Relaxed surfaces of Ti6C2O (P42/mnm)

Miller indices refer to the conventional cell with roughly a = 5.0 Å, c = 9.2 Å. A slab's termination, or an adsorbate's site, needn't be the most stable one. Unless it was free, the lattice is the bulk crystal's, which may come from another functional.

A (210) slab with Ti30O6 beyond the crystal's formula (C14O13Ti72), relaxed in r2SCAN:
99
Lattice="9.2398 0 0 0 11.1503 0 0 0 28.0803" pbc="T T F"
O 4.62 10.03 7.58
Ti 4.62 0.672 8.175
Ti 0 6.096 8.348
Ti 1.456 0.675 8.394
Ti 7.784 0.675 8.394
O 0 2.207 8.418
Ti 3.016 6.05 8.392
Ti 6.223 6.05 8.392
Ti 3.118 9.41 8.669
Ti 6.121 9.41 8.669
Ti 0 9.482 8.701
Ti 1.452 3.627 9.034
Ti 4.62 3.594 9.002
Ti 7.788 3.627 9.034
O 4.62 5.595 9.574
Ti 1.532 7.439 10.298
Ti 7.708 7.439 10.298
Ti 4.62 7.511 10.33
Ti 3.082 1.59 10.389
Ti 6.157 1.59 10.389
Ti 0 1.631 10.497
O 0 8.897 10.693
C 3.056 8.902 10.699
C 6.184 8.902 10.699
Ti 3.132 5.031 10.947
Ti 6.108 5.031 10.947
Ti 0 5.068 10.907
Ti 1.531 10.279 11.065
Ti 4.62 10.261 11.08
Ti 7.709 10.279 11.065
C 1.564 1.098 11.842
O 4.62 1.1 11.8
C 7.676 1.098 11.842
Ti 1.524 3.095 12.471
Ti 4.62 3.087 12.472
Ti 7.716 3.095 12.471
Ti 0 8.3 12.703
Ti 3.1 8.319 12.704
Ti 6.139 8.319 12.704
C 3.066 4.443 12.944
C 6.174 4.443 12.944
O 0 4.458 12.932
Ti 0 0.622 13.14
Ti 3.105 0.622 13.147
Ti 6.135 0.622 13.147
Ti 1.521 5.83 13.317
Ti 4.62 5.806 13.333
Ti 7.718 5.83 13.317
C 1.558 7.805 14.04
O 4.62 7.805 14.04
C 7.682 7.805 14.04
Ti 4.62 9.804 14.747
Ti 1.521 9.78 14.764
Ti 7.718 9.78 14.764
Ti 0 3.838 14.94
Ti 3.105 3.838 14.933
Ti 6.135 3.838 14.933
O 0 0.002 15.148
C 3.066 0.017 15.136
C 6.174 0.017 15.136
Ti 0 7.31 15.377
Ti 3.1 7.291 15.376
Ti 6.139 7.291 15.376
Ti 1.524 1.365 15.609
Ti 4.62 1.374 15.609
Ti 7.716 1.365 15.609
C 1.564 3.363 16.239
C 7.676 3.363 16.239
O 4.62 3.36 16.28
Ti 1.531 5.331 17.016
Ti 4.62 5.349 17.001
Ti 7.709 5.331 17.016
Ti 3.132 10.579 17.133
Ti 6.108 10.579 17.133
Ti 0 10.542 17.173
O 0 6.713 17.388
C 3.056 6.708 17.381
C 6.184 6.708 17.381
Ti 0 2.829 17.584
Ti 3.082 2.87 17.691
Ti 6.157 2.87 17.691
Ti 4.62 8.1 17.751
Ti 1.532 8.171 17.783
Ti 7.708 8.171 17.783
O 4.62 10.015 18.507
Ti 1.452 0.833 19.047
Ti 7.788 0.833 19.047
Ti 4.62 0.866 19.079
Ti 0 6.128 19.379
Ti 3.118 6.2 19.411
Ti 6.121 6.2 19.411
O 0 2.253 19.662
Ti 1.456 3.785 19.687
Ti 7.784 3.785 19.687
Ti 0 9.515 19.733
Ti 3.016 9.56 19.688
Ti 6.223 9.56 19.688
Ti 4.62 3.788 19.905
O 4.62 5.581 20.5

A (210) slab with Ti24O3 beyond the crystal's formula (C16O11Ti72), relaxed in r2SCAN:
99
Lattice="9.2398 0 0 0 11.1503 0 0 0 26.7601" pbc="T T F"
Ti 4.634 0.473 7.628
Ti 7.748 0.515 7.72
O 0.002 2.012 7.691
Ti 3.087 6.014 7.693
Ti 6.18 6.07 7.709
Ti 9.23 6.087 7.689
Ti 1.47 0.518 7.757
Ti 3.176 9.293 8.067
Ti 9.079 9.329 8.066
Ti 1.457 3.485 8.181
Ti 4.629 3.463 8.202
Ti 7.78 3.48 8.184
Ti 6.154 9.289 8.23
C 1.554 5.472 8.867
O 4.638 5.473 8.891
C 7.689 5.465 8.891
Ti 4.536 7.435 9.703
Ti 7.776 7.423 9.716
Ti 1.527 7.45 9.68
Ti 3.091 1.635 9.758
Ti 6.155 1.627 9.767
Ti 0 1.652 9.836
O 0.029 8.871 10.061
C 3.032 8.876 10.063
Ti 3.103 4.939 10.219
Ti 6.143 4.95 10.224
Ti 0.007 4.955 10.214
Ti 1.516 10.268 10.382
Ti 4.573 10.276 10.374
Ti 7.736 10.288 10.422
C 1.563 1.082 11.176
O 4.621 1.089 11.159
C 7.681 1.085 11.182
Ti 1.525 3.039 11.9
Ti 7.719 3.042 11.901
Ti 4.622 3.055 11.887
Ti 6.155 8.374 11.998
Ti 3.122 8.343 12.064
Ti 9.214 8.328 12.068
O 0.001 4.445 12.256
C 3.063 4.44 12.258
C 6.18 4.438 12.257
Ti 0.005 0.578 12.468
Ti 3.101 0.57 12.477
Ti 6.134 0.554 12.469
Ti 1.526 5.847 12.6
Ti 4.62 5.821 12.613
Ti 7.717 5.843 12.631
C 1.577 7.797 13.384
O 4.62 7.805 13.38
C 7.663 7.813 13.376
Ti 1.523 9.767 14.129
Ti 4.62 9.79 14.147
Ti 7.714 9.763 14.16
Ti 3.106 3.906 14.292
Ti 6.139 3.89 14.284
Ti 9.235 3.883 14.292
C 3.06 0.022 14.503
C 6.177 0.02 14.502
O 9.239 0.015 14.505
Ti 0.026 7.282 14.692
Ti 6.117 7.267 14.696
Ti 3.085 7.237 14.763
Ti 1.521 1.418 14.859
Ti 4.618 1.405 14.873
Ti 7.715 1.421 14.86
C 1.559 3.375 15.578
O 4.619 3.371 15.601
C 7.677 3.378 15.584
Ti 1.504 5.323 16.339
Ti 4.667 5.334 16.386
Ti 7.724 5.343 16.378
Ti 3.097 10.661 16.536
Ti 6.137 10.671 16.541
Ti 9.233 10.656 16.547
C 6.208 6.735 16.697
O 9.21 6.739 16.699
Ti 0 2.808 16.924
Ti 3.085 2.833 16.993
Ti 6.149 2.825 17.002
Ti 1.464 8.187 17.044
Ti 4.704 8.176 17.057
Ti 7.712 8.16 17.08
C 1.551 10.146 17.869
O 4.602 10.137 17.87
C 7.686 10.139 17.893
Ti 3.086 6.321 18.53
Ti 1.46 0.981 18.576
Ti 4.611 0.997 18.559
Ti 7.782 0.976 18.579
Ti 0.16 6.281 18.694
Ti 6.064 6.317 18.693
Ti 1.492 3.945 19.04
Ti 7.77 3.942 19.003
O 9.238 2.448 19.069
Ti 4.606 3.987 19.132
Ti 0.01 9.524 19.072
Ti 3.06 9.541 19.051
Ti 6.153 9.596 19.067

A (210) slab with Ti12O beyond the crystal's formula (C16O9Ti60), relaxed in r2SCAN:
85
Lattice="9.2398 0 0 0 11.1503 0 0 0 24.5301" pbc="T T F"
Ti 4.564 0.586 7.619
Ti 1.524 0.684 7.619
C 3.051 2.031 7.685
O 9.228 2.036 7.702
Ti 6.175 6.005 7.681
Ti 3.08 6.05 7.694
Ti 9.228 6.107 7.686
Ti 7.762 0.524 7.757
Ti 3.08 9.27 8.044
Ti 6.202 9.258 8.029
Ti 9.198 9.34 8.019
Ti 4.546 3.462 8.145
Ti 1.519 3.457 8.154
Ti 7.769 3.495 8.174
C 1.554 5.486 8.859
O 4.617 5.487 8.881
C 7.686 5.481 8.89
Ti 1.52 7.47 9.676
Ti 4.621 7.473 9.676
Ti 7.724 7.459 9.691
Ti 3.104 1.669 9.82
Ti 6.156 1.678 9.78
Ti 9.23 1.667 9.843
O 0 8.891 10.043
C 3.07 8.894 10.04
C 6.174 8.881 10.037
Ti 6.128 4.931 10.217
Ti 0.011 4.958 10.205
Ti 3.097 4.957 10.227
Ti 1.524 10.306 10.317
Ti 4.628 10.289 10.295
Ti 7.715 10.287 10.36
C 1.561 1.091 11.169
O 4.624 1.093 11.162
C 7.674 1.093 11.184
Ti 1.522 3.052 11.926
Ti 4.625 3.07 11.931
Ti 7.715 3.052 11.94
Ti 3.111 8.384 12.069
Ti 6.135 8.384 12.06
Ti 9.236 8.369 12.076
O 0 4.46 12.265
C 3.063 4.456 12.266
C 6.177 4.464 12.264
Ti 3.105 0.536 12.47
Ti 6.128 0.536 12.461
Ti 0.003 0.551 12.454
Ti 1.524 5.868 12.591
Ti 4.615 5.851 12.599
Ti 7.718 5.868 12.604
C 1.566 7.827 13.346
O 4.616 7.827 13.368
C 7.679 7.829 13.361
Ti 1.525 9.783 14.17
Ti 4.612 9.781 14.235
Ti 7.716 9.764 14.213
Ti 3.112 3.989 14.314
Ti 6.143 3.963 14.303
Ti 9.229 3.962 14.325
O 0 0.029 14.488
C 3.066 0.039 14.493
C 6.17 0.026 14.49
Ti 3.083 7.242 14.75
Ti 0.009 7.253 14.687
Ti 6.136 7.251 14.71
Ti 1.516 1.462 14.839
Ti 4.619 1.447 14.854
Ti 7.719 1.45 14.854
C 1.554 3.439 15.64
O 4.622 3.433 15.649
C 7.686 3.434 15.671
Ti 1.471 5.425 16.356
Ti 4.694 5.458 16.385
Ti 7.721 5.463 16.376
Ti 0.042 10.731 16.511
Ti 3.038 10.812 16.501
Ti 6.16 10.8 16.486
Ti 0.012 2.813 16.844
Ti 3.065 2.915 16.849
Ti 6.16 2.87 16.836
O 0.011 6.884 16.828
C 6.189 6.889 16.845
Ti 1.478 8.396 16.773
Ti 7.716 8.236 16.911
Ti 4.676 8.334 16.911

A (210) slab with Ti6 beyond the crystal's formula (C18O9Ti60), relaxed in r2SCAN:
87
Lattice="9.2398 0 0 0 11.1503 0 0 0 24.5301" pbc="T T F"
Ti 4.62 0.683 7.571
Ti 1.53 0.665 7.656
Ti 7.71 0.665 7.656
O 0 2.033 7.711
C 3.061 2.035 7.689
C 6.179 2.035 7.689
Ti 0 6.126 7.685
Ti 3.072 6.061 7.693
Ti 6.168 6.061 7.693
Ti 3.039 9.218 8.038
Ti 6.201 9.218 8.038
Ti 0 9.305 8.01
Ti 1.527 3.445 8.148
Ti 4.62 3.436 8.132
Ti 7.713 3.445 8.148
C 1.556 5.473 8.856
O 4.62 5.479 8.865
C 7.684 5.473 8.856
Ti 1.518 7.463 9.678
Ti 4.62 7.476 9.67
Ti 7.722 7.463 9.678
Ti 3.093 1.664 9.829
Ti 6.147 1.664 9.829
Ti 0 1.656 9.853
O 0 8.89 10.045
C 3.066 8.889 10.04
C 6.174 8.889 10.04
Ti 3.104 4.947 10.221
Ti 6.136 4.947 10.221
Ti 0 4.954 10.195
Ti 1.521 10.303 10.312
Ti 4.62 10.287 10.271
Ti 7.718 10.303 10.312
C 1.563 1.09 11.185
O 4.62 1.086 11.167
C 7.677 1.09 11.185
Ti 1.52 3.054 11.932
Ti 4.62 3.068 11.937
Ti 7.72 3.054 11.932
Ti 0 8.379 12.073
Ti 3.11 8.398 12.061
Ti 6.13 8.398 12.061
O 0 4.46 12.265
C 3.062 4.46 12.265
C 6.178 4.46 12.265
Ti 0 0.541 12.457
Ti 3.11 0.523 12.469
Ti 6.13 0.523 12.469
Ti 1.52 5.866 12.598
Ti 4.62 5.852 12.593
Ti 7.72 5.866 12.598
C 1.563 7.83 13.345
C 7.677 7.83 13.345
O 4.62 7.834 13.363
Ti 1.521 9.767 14.218
Ti 7.718 9.767 14.218
Ti 0 3.966 14.335
Ti 3.104 3.973 14.309
Ti 6.136 3.973 14.309
Ti 4.62 9.783 14.259
O 0 0.03 14.485
C 3.066 0.031 14.49
C 6.174 0.031 14.49
Ti 0 7.264 14.677
Ti 3.093 7.256 14.702
Ti 6.147 7.256 14.702
Ti 4.62 1.445 14.86
Ti 1.518 1.458 14.852
Ti 7.722 1.458 14.852
C 1.556 3.447 15.674
O 4.62 3.441 15.665
C 7.684 3.447 15.674
Ti 1.527 5.475 16.382
Ti 4.62 5.484 16.398
Ti 7.713 5.475 16.382
Ti 0 10.766 16.52
Ti 3.039 10.853 16.492
Ti 6.201 10.853 16.492
Ti 0 2.794 16.845
Ti 3.072 2.859 16.837
Ti 6.168 2.859 16.837
O 0 6.888 16.819
C 3.061 6.885 16.842
C 6.179 6.885 16.842
Ti 1.53 8.256 16.874
Ti 7.71 8.256 16.874
Ti 4.62 8.237 16.959

A (210) slab with Ti10O4 beyond the crystal's formula (C18O13Ti64), relaxed in r2SCAN:
95
Lattice="9.2398 0 0 0 11.1503 0 0 0 30.3104" pbc="T T F"
O 4.62 9.917 7.745
Ti 3.231 10.118 8.906
Ti 6.009 10.118 8.906
O 4.62 5.592 9.917
Ti 4.62 7.471 10.365
Ti 0 1.541 10.501
Ti 3.06 1.521 10.527
Ti 6.18 1.521 10.527
C 2.998 8.796 10.496
C 6.242 8.796 10.496
Ti 1.461 7.365 10.568
Ti 7.779 7.365 10.568
O 0 8.759 10.733
Ti 3.1 4.827 10.842
Ti 6.14 4.827 10.842
Ti 0 4.94 10.848
Ti 4.62 10.225 11.129
Ti 1.48 10.193 11.175
Ti 7.76 10.193 11.175
C 1.56 1.072 11.78
O 4.62 1.073 11.779
C 7.679 1.072 11.78
Ti 1.521 3.056 12.521
Ti 4.62 3.055 12.523
Ti 7.719 3.056 12.521
Ti 3.094 8.302 12.674
Ti 6.146 8.302 12.674
Ti 0 8.321 12.792
C 3.068 4.449 12.89
C 6.172 4.449 12.89
O 0 4.459 12.88
Ti 0 0.581 13.121
Ti 3.094 0.57 13.157
Ti 6.146 0.57 13.157
Ti 1.529 5.845 13.231
Ti 7.71 5.845 13.231
Ti 4.62 5.815 13.291
C 1.572 7.777 14.094
O 4.62 7.79 14.057
C 7.667 7.777 14.094
Ti 1.521 9.758 14.774
Ti 4.62 9.775 14.766
Ti 7.719 9.758 14.774
Ti 0 3.889 14.923
Ti 3.111 3.891 14.917
Ti 6.129 3.891 14.917
O 0 0 15.155
C 3.059 0 15.155
C 6.181 0 15.155
Ti 0 7.262 15.387
Ti 3.111 7.259 15.394
Ti 6.129 7.259 15.394
Ti 1.521 1.393 15.537
Ti 4.62 1.375 15.544
Ti 7.719 1.393 15.537
C 1.572 3.373 16.217
C 7.667 3.373 16.217
O 4.62 3.36 16.253
Ti 4.62 5.336 17.019
Ti 1.529 5.305 17.08
Ti 7.71 5.305 17.08
Ti 0 10.569 17.19
Ti 3.094 10.58 17.153
Ti 6.146 10.58 17.153
O 0 6.692 17.43
C 3.068 6.701 17.42
C 6.172 6.701 17.42
Ti 0 2.829 17.518
Ti 3.094 2.848 17.637
Ti 6.146 2.848 17.637
Ti 1.521 8.095 17.789
Ti 4.62 8.095 17.787
Ti 7.719 8.095 17.789
C 1.56 10.079 18.53
O 4.62 10.078 18.531
C 7.679 10.079 18.53
Ti 1.48 0.957 19.135
Ti 7.76 0.957 19.135
Ti 4.62 0.925 19.181
Ti 0 6.21 19.462
Ti 3.1 6.323 19.468
Ti 6.14 6.323 19.468
O 0 2.392 19.578
Ti 1.461 3.785 19.742
Ti 7.779 3.785 19.742
C 2.998 2.354 19.814
C 6.242 2.354 19.814
Ti 0 9.609 19.81
Ti 3.06 9.629 19.783
Ti 6.18 9.629 19.783
Ti 4.62 3.679 19.946
O 4.62 5.558 20.393
Ti 3.231 1.032 21.404
Ti 6.009 1.032 21.404
O 4.62 1.233 22.565

A (210) slab with Ti20O6 beyond the crystal's formula (C14O13Ti62), relaxed in r2SCAN:
89
Lattice="9.2398 0 0 0 11.1503 0 0 0 28.0803" pbc="T T F"
Ti 7.798 1.769 8.048
O 7.721 11.079 8.047
O 4.48 3.365 8.775
Ti 4.648 5.151 9.294
Ti 6.306 10.582 9.344
Ti 7.804 4.963 9.434
Ti 1.466 5.092 9.428
O 9.211 6.524 9.443
Ti 9.164 10.601 9.374
Ti 3.062 10.532 9.467
Ti 3.047 2.585 9.788
Ti 6.018 2.664 9.8
Ti 0.104 2.731 9.883
Ti 7.745 7.944 10.02
Ti 1.46 7.998 9.971
Ti 4.629 8.025 10.016
C 1.543 9.99 10.638
O 4.639 10.027 10.627
C 7.696 9.976 10.684
Ti 1.534 0.78 11.494
Ti 4.606 0.8 11.466
Ti 7.708 0.817 11.482
Ti 3.091 6.129 11.498
Ti 6.144 6.084 11.501
Ti 0.002 6.108 11.581
C 3.065 2.205 11.833
C 6.164 2.201 11.846
O 9.237 2.194 11.873
Ti 3.1 9.439 12.016
Ti 0.011 9.464 11.988
Ti 6.126 9.467 11.997
Ti 1.53 3.606 12.167
Ti 4.615 3.573 12.203
Ti 7.7 3.597 12.181
C 1.571 5.571 12.917
O 4.619 5.573 12.905
C 7.673 5.559 12.937
Ti 4.618 7.544 13.649
Ti 1.523 7.527 13.675
Ti 7.717 7.528 13.664
Ti 6.134 1.634 13.85
Ti 3.113 1.651 13.846
Ti 9.232 1.626 13.863
O 0 8.92 14.04
C 3.064 8.922 14.05
C 6.176 8.918 14.03
Ti 6.127 5.039 14.234
Ti 0.008 5.064 14.217
Ti 3.106 5.056 14.231
Ti 1.523 10.313 14.417
Ti 4.621 10.296 14.431
Ti 7.717 10.314 14.405
C 1.567 1.131 15.143
O 4.621 1.117 15.176
C 7.669 1.119 15.163
Ti 1.54 3.093 15.9
Ti 4.625 3.117 15.877
Ti 7.71 3.084 15.914
Ti 3.113 8.374 16.083
Ti 6.14 8.402 16.064
Ti 9.228 8.376 16.092
O 0.003 4.496 16.207
C 3.076 4.489 16.234
C 6.175 4.485 16.247
Ti 9.237 0.582 16.5
Ti 3.095 0.606 16.58
Ti 6.149 0.561 16.582
Ti 1.532 5.874 16.598
Ti 4.634 5.891 16.614
Ti 7.706 5.91 16.586
C 1.544 7.865 17.396
C 7.697 7.851 17.442
O 4.601 7.813 17.453
Ti 4.61 9.815 18.064
Ti 7.78 9.842 18.109
Ti 1.495 9.897 18.061
Ti 9.136 3.959 18.198
Ti 3.221 4.026 18.28
Ti 6.193 4.105 18.293
O 0.029 0.166 18.638
Ti 1.435 1.727 18.646
Ti 6.178 7.309 18.613
Ti 7.774 1.598 18.652
Ti 0.076 7.239 18.707
Ti 2.934 7.258 18.736
Ti 4.592 1.539 18.786
O 4.76 3.325 19.306
Ti 1.442 4.921 20.032
O 1.519 6.761 20.033
